Relaxed structures from a DFT study of an O vacancy near the interface of amorphous Al2O3 on amorphous SiO2

They can include metastable forms and reference structures, such as a clean host or a free molecule. Learned potentials proposed many of the starting structures, and made any amorphous part.

A periodic cell (Al104O295Si70, charge -2), relaxed in HSE06:
469
Lattice="11 11 0 -11 11 0 0 0 24.3453" pbc="T T T"
Al 2.356 19.474 0.043
Al 2.508 2.926 0.097
O 3.975 8.811 0.086
Al -5.616 12.035 0.13
Al 5.263 12.081 0.09
Si 7.046 7.471 0.223
Al 2.423 14.002 0.152
O 2.855 17.408 0.23
O 1.011 2.002 0.288
Si -3.891 7.448 0.259
Si -2.13 5.19 0.415
O 3.037 6.13 0.354
O -6.833 8.762 0.354
O 0.956 13.07 0.381
O -8.623 10.356 0.544
O -6.935 13.138 0.467
O 4.008 13.274 0.462
Si -2.161 16.25 0.49
Al 5.959 15.846 0.587
O 2.367 10.519 0.681
Al -10.125 11.271 0.706
Al -5.031 15.897 0.672
Al -0.495 2.861 0.824
Al 0.802 11.359 0.846
Al -0.555 13.918 0.92
O -1.618 1.626 1.147
O -3.384 4.398 1.138
O -4.952 6.573 1.174
Al -1.156 7.788 1.207
O -2.915 8.345 1.238
O 7.986 8.464 1.158
O -3.378 15.424 1.216
O 6.087 6.62 1.266
O -1.532 12.563 1.257
Al -1.257 18.878 1.298
O -1.46 6.073 1.633
O 1.876 8.132 1.596
Al -7.187 10.092 1.593
O 2.612 3.601 1.748
Al 3.966 9.9 1.68
O -5.842 11.225 1.731
O 5.067 11.353 1.713
O -1.533 17.154 1.715
O 1.787 19.07 1.669
O 2.563 14.754 1.787
Al 2.476 6.482 1.95
Al 2.331 17.407 1.965
O -5.594 15.058 2.065
O 5.4 15.136 2.071
Al -6.848 13.909 2.156
Al 4.104 14.005 2.168
O 5.306 8.828 2.31
O -0.061 3.614 2.361
O -10.379 10.928 2.448
Al 7.011 9.275 2.537
Al 8.465 12.332 2.54
O -0.165 14.657 2.465
O -0.48 8.552 2.569
O 0.537 10.93 2.561
Al -2.505 12.329 2.639
O 7.415 10.93 2.748
O -0.594 19.629 2.676
Al -3.588 9.137 2.835
O -3.497 10.878 2.822
O 1.259 5.612 2.909
Al -5.578 6.81 2.914
O -5.179 8.481 2.94
Al 1.247 9.267 2.861
Al 1.208 20.249 2.863
Al -3.882 4.17 2.999
Al -0.647 5.198 2.969
Al 5.561 7.065 3.046
O 1.127 16.629 2.962
O -7.949 9.917 3.145
O -3.934 13.307 3.141
O 7.062 13.342 3.126
Al -3.941 15.164 3.075
Al -0.768 16.266 3.086
Al 1.545 3.74 3.157
O 2.981 9.975 3.183
Al 1.45 14.795 3.225
O 3.673 17.492 3.176
O 3.732 6.65 3.264
Al -5.098 11.887 3.296
Al 5.843 11.982 3.252
O -6.606 12.984 3.627
O 4.349 13.079 3.643
O -2.231 4.42 3.656
O 7.064 8.044 3.75
O -2.307 15.482 3.778
Al 0.328 0.914 3.884
O -1.397 1.399 3.896
O 1.626 2.064 3.903
O -4.636 5.647 3.912
O -4.807 16.561 3.949
Al 0.28 11.93 3.979
O -1.413 12.462 4.037
O 1.561 13.106 3.956
O -2.606 8.428 4.083
O -0.816 6.3 4.307
Al -0.814 8.03 4.315
O 2.786 4.111 4.393
O 2.738 15.148 4.422
O -0.885 17.39 4.427
O 0.936 8.607 4.491
Al -0.72 19.15 4.506
O 1.07 19.576 4.463
O 5.461 10.886 4.63
Al 3.04 5.805 4.741
Al -7.208 10.248 4.702
Al 3.763 10.385 4.68
O -5.502 10.787 4.66
Al 3.064 16.818 4.796
Al -7.861 13.363 4.974
Al 3.086 13.434 5.003
Al -1.625 2.461 5.295
O -0.187 3.44 5.347
Al -1.855 5.218 5.322
Al 7.627 8.206 5.441
O -10.718 10.958 5.405
O 0.229 10.925 5.486
Al -1.604 13.497 5.471
O -0.204 14.54 5.526
Al -1.917 16.296 5.473
O 3.469 8.903 5.606
O -8.012 11.57 5.575
O 2.933 11.628 5.617
O -7.549 8.812 5.679
Al -4.768 5.961 5.766
Al -3.12 8.237 5.794
O 4.45 16.678 5.812
Al -4.878 16.908 5.77
O 4.316 5.687 5.881
O -3.146 17.46 5.894
O -2.671 3.686 6.006
O -3.001 6.417 5.975
Al 1.807 8.383 5.957
O 7.832 10.004 5.979
O 1.962 6.649 6.099
O 5.92 7.706 6.123
O -3.038 10.056 6.109
O 2.066 17.552 6.126
Al 1.587 19.305 6.108
O -4.912 7.755 6.169
O -1.168 8.353 6.187
Al 9.583 10.483 6.168
Al -4.534 11.024 6.182
Al 6.412 11.047 6.194
O -2.65 14.72 6.166
Al -1.338 10.496 6.45
O -4.43 12.682 6.422
Al -9.396 11.18 6.576
Al 1.568 11.188 6.625
O 9.424 12.276 6.581
O 6.501 12.682 6.602
O -0.72 5.514 6.726
O -1.493 12.29 6.746
O -7.537 13.969 6.689
O 3.471 14.032 6.701
Al 4.628 8.548 6.868
Al -6.321 8.557 6.885
O -0.853 16.653 6.948
Al -0.052 3.947 6.994
O -4.978 15.543 7.027
O 6.135 15.612 7.041
Al 7.118 14.164 7.139
O 5.505 10.02 7.231
Al -3.952 14.138 7.157
Al -0.148 15.093 7.179
Al 4.279 4.538 7.287
O -5.419 10.02 7.265
Al 4.387 15.538 7.282
O 1.656 9.543 7.374
Al -0.598 18.364 7.362
O -9.242 9.651 7.451
O 1.207 1.508 7.647
Al -1.173 6.948 7.611
O 1.497 4.267 7.68
Al 1.826 5.976 7.784
O 1.261 12.476 7.751
O 1.477 15.27 7.778
Al 1.965 16.941 7.816
O 10.007 10.482 7.966
Al -0.559 1.287 8.195
Al 2.452 2.828 8.233
O -0.909 10.521 8.189
O -0.927 3.091 8.3
Al -0.499 12.345 8.347
Al 2.479 13.85 8.268
O 3.491 5.867 8.357
O -0.931 14.101 8.449
O 3.626 16.845 8.358
O -2.003 18.974 8.434
O 0.47 6.972 8.47
O -2.214 8.133 8.542
O 3.963 8.719 8.523
O -6.964 8.735 8.57
O 0.724 17.96 8.565
O -2.277 5.705 8.753
O -2.808 16.33 8.822
Al 5.714 9.528 8.946
O 7.374 14.283 8.946
Al 2.415 9.378 9.024
Al -5.289 9.614 9.004
O -3.794 13.963 8.964
O -6.818 14.611 8.994
O 4.287 14.589 8.986
Al -8.53 9.386 9.059
Al 8.95 9.622 9.071
Al -2.076 9.734 9.235
O 7.331 10.295 9.247
Al -2.018 4.047 9.312
O -3.682 10.412 9.319
Al -3.168 17.907 9.25
Al -3.226 7.008 9.425
Al -2.201 14.869 9.425
O 6.277 7.842 9.49
O -4.737 7.925 9.654
O 5.07 11.018 9.718
O -5.942 11.128 9.729
Al -5.23 14.599 9.832
Al 5.855 14.617 9.844
O 1.895 2.726 9.928
O 2.439 10.842 9.991
O -8.549 10.852 10.023
O 1.972 13.718 9.982
O -0.18 0.989 10.055
Al 3.698 5.322 10.136
O 1.749 5.439 10.239
Al 0.696 6.865 10.247
O -0.145 12.023 10.194
Al 3.775 16.322 10.162
O 1.897 8.206 10.318
O 1.883 16.42 10.295
Al 0.82 17.846 10.317
O -5.422 16.225 10.433
O 5.657 16.264 10.415
O 1.975 19.23 10.408
Al 6.677 11.541 10.472
Al -4.325 11.696 10.488
O 9.569 9.799 10.673
O -1.488 9.879 10.846
Al -9.445 12.222 10.763
Al 1.596 12.224 10.826
O -1.203 4.13 10.856
O 8.29 12.134 10.851
O -2.689 12.247 10.915
O -1.316 15.069 10.923
O -3.13 17.819 11.04
O 4.041 6.882 11.073
Al 5.937 6.926 11.122
Al -6.951 10.836 11.136
Al 4.032 10.782 11.116
Si 9.664 11.335 11.076
O 5.927 13.352 11.1
O -3.187 6.726 11.154
Al -5.094 6.956 11.231
O -0.651 7.228 11.218
Si -1.342 11.426 11.209
O -5.111 13.415 11.171
O 4.071 17.862 11.159
O -0.559 18.213 11.227
Al 1.51 3.931 11.29
Al 1.624 14.927 11.346
Si 2.954 7.95 11.611
O 3.297 4.12 11.732
Si -7.98 7.984 11.688
O 3.417 15.092 11.749
O -7.234 9.332 11.943
O 3.667 9.303 11.925
O -5.145 10.929 11.936
O 5.826 10.863 11.929
O 0.92 2.304 12.149
O 3.112 11.949 12.087
O -7.884 11.992 12.086
Si -1.892 18.069 12.092
O -3.395 3.927 12.18
Si -1.918 7.03 12.169
O 0.972 13.343 12.22
Si -1.816 4.235 12.349
O -3.454 15.001 12.358
Si -1.864 15.273 12.418
O 10.194 11.529 12.597
Si 6.47 13.895 12.582
O 0.883 4.875 12.656
O 2.021 7.298 12.739
O 6.077 7.713 12.712
O -0.823 11.633 12.725
Si -4.602 13.96 12.659
O 0.994 15.911 12.675
O -4.942 7.74 12.801
O 2.117 18.345 12.851
O -1.737 5.683 13.041
O -1.734 16.752 13.021
O -2.367 19.233 13.117
Si -0.245 1.912 13.236
O -2.379 8.191 13.192
O -1.295 3.101 13.344
Si 3.667 3.987 13.325
Si -0.21 13.014 13.318
Si 3.784 14.975 13.338
O -1.254 14.206 13.442
O -5.735 14.827 13.417
O 5.386 14.789 13.39
Si -4.881 11.233 13.498
Si 6.127 11.189 13.481
O 6.908 12.623 13.485
O -4.139 12.685 13.55
Si 1.63 5.942 13.568
Si 1.739 16.947 13.62
Si 7.125 8.36 13.74
Si -7.74 12.075 13.71
Si 3.281 12.063 13.716
Si -3.885 8.396 13.806
O 3.171 13.641 14.05
O 3.036 5.268 14.097
O -4.068 10.003 14.111
O 6.924 9.957 14.094
O -7.922 13.647 14.051
O 3.162 16.261 14.109
O -6.322 11.473 14.193
O 4.697 11.451 14.186
O -8.838 11.155 14.447
O 2.168 11.183 14.477
O 0.668 6.446 14.746
O 0.119 1.64 14.775
O 0.773 17.376 14.822
O 0.179 12.732 14.852
O 7.045 7.68 15.213
O -3.976 7.724 15.276
Si -9.933 11.601 15.547
Si 1.088 11.638 15.592
O 0.265 21.352 16.127
Si -0.028 6.548 16.175
O 0.26 10.399 16.166
Si 0.036 17.506 16.227
O -1.218 5.468 16.398
O -0.657 8.021 16.426
O -0.607 18.976 16.44
O -1.153 16.431 16.468
O -9.186 12.34 16.749
Si 6.867 7.816 16.803
O 1.856 12.345 16.799
Si -4.146 7.84 16.864
O 5.405 7.251 17.212
Si -0.296 20.337 17.242
O 1.116 6.287 17.271
O -5.604 7.275 17.279
O -3.915 9.416 17.312
Si -0.308 9.357 17.257
O 7.086 9.398 17.253
O 1.162 17.281 17.349
O 8.169 12.175 17.544
O -3.186 17.725 17.534
O -3.209 6.729 17.571
O -2.837 12.193 17.602
O 1.627 3.742 17.668
Si -2.163 5.52 17.719
O 1.684 14.742 17.768
Si -2.134 16.533 17.762
O -2.806 4.01 17.881
O -7.822 8.265 17.906
O 3.21 8.279 17.889
O -1.56 9.983 18.045
O 9.437 9.96 17.997
Si 7.96 10.575 18.014
O -2.774 15.025 17.954
Si 1.829 2.211 18.081
Si -3.043 10.595 18.069
Si 1.875 13.2 18.14
Si 1.833 5.235 18.236
O 3.4 5.644 18.211
Si -6.789 7.09 18.326
Si 4.216 7.057 18.256
Si 1.86 16.239 18.335
O 3.428 16.659 18.35
O 0.726 8.992 18.428
O 0.726 20.048 18.443
Si 8.012 13.517 18.517
Si -2.96 13.532 18.583
O -7.742 13.029 18.824
O 3.306 12.978 18.858
O -1.25 6.041 18.956
Si -8.776 9.006 18.967
Si 2.223 8.95 18.968
O -1.256 17.09 19.014
O 0.716 1.637 19.132
O 6.518 13.278 19.129
O -8.255 10.5 19.154
O 2.673 10.456 19.235
O 0.767 12.621 19.194
O -4.446 13.32 19.226
O -3.747 10.781 19.527
O 7.288 10.769 19.485
O 1.11 5.254 19.697
O -1.96 2.457 19.791
O 4.715 7.167 19.805
O -1.91 13.427 19.836
O 1.101 16.279 19.773
O -6.297 7.298 19.871
Si 3.347 11.741 19.903
Si -7.676 11.802 19.88
Si 6.348 11.96 20.08
O 4.858 11.396 20.188
Si -4.648 11.991 20.15
Si -0.34 5.742 20.261
O 2.346 8.044 20.302
O -6.17 11.519 20.261
Si -0.356 16.764 20.325
O 2.329 19.171 20.35
Si 0.752 1.379 20.748
Si 0.825 12.383 20.811
Si 3.704 7.525 21.035
O -1.299 4.716 21.053
Si -7.352 7.575 21.08
O -8.675 12.152 21.127
O -1.306 15.7 21.072
Si -1.418 3.139 21.174
O 2.405 12.162 21.177
Si -1.367 14.125 21.21
O -0.158 0.166 21.266
O -0.049 6.859 21.355
O -0.053 11.166 21.373
O 0.105 2.663 21.466
O 0.166 13.676 21.501
O -0.076 17.838 21.463
O -4.276 12.345 21.645
O 6.663 12.399 21.565
O 4.361 8.781 21.81
O 3.347 17.263 21.948
O 3.454 6.304 22.037
O -6.715 8.693 22.051
O -1.101 9.003 22.138
O -1.119 20.004 22.12
O -2.382 2.792 22.41
Si 10.031 10.542 22.541
O -2.304 13.76 22.46
Si -0.013 7.886 22.586
Si -0.886 10.517 22.614
Si -0.048 18.911 22.664
O 8.579 11.201 22.777
Si 7.676 12.534 22.797
O 1.48 8.433 22.858
O -2.324 11.185 22.857
Si -3.239 12.505 22.852
O 1.474 19.379 22.933
O 2.625 4.049 23.174
Si 4.978 9.221 23.211
O 5.157 10.787 23.317
O 2.429 15.161 23.26
Si 3.391 16.435 23.333
Si 3.54 5.362 23.362
Si -5.955 9.191 23.356
O -5.834 10.755 23.364
O 6.332 8.35 23.462
O -4.559 8.381 23.51
O -5.902 15.935 23.57
O 4.919 15.966 23.607
O -3.011 6.274 23.88
O -3.034 17.296 23.907
O -0.19 21.578 23.931
O -0.509 7.382 24.034
O -0.105 10.495 24.019
O 6.788 12.832 24.105
O -0.583 18.482 24.123
O -1.035 4.215 24.199
O -4.092 12.766 24.183
Al 2.198 8.866 24.334
O -1.058 15.271 24.283
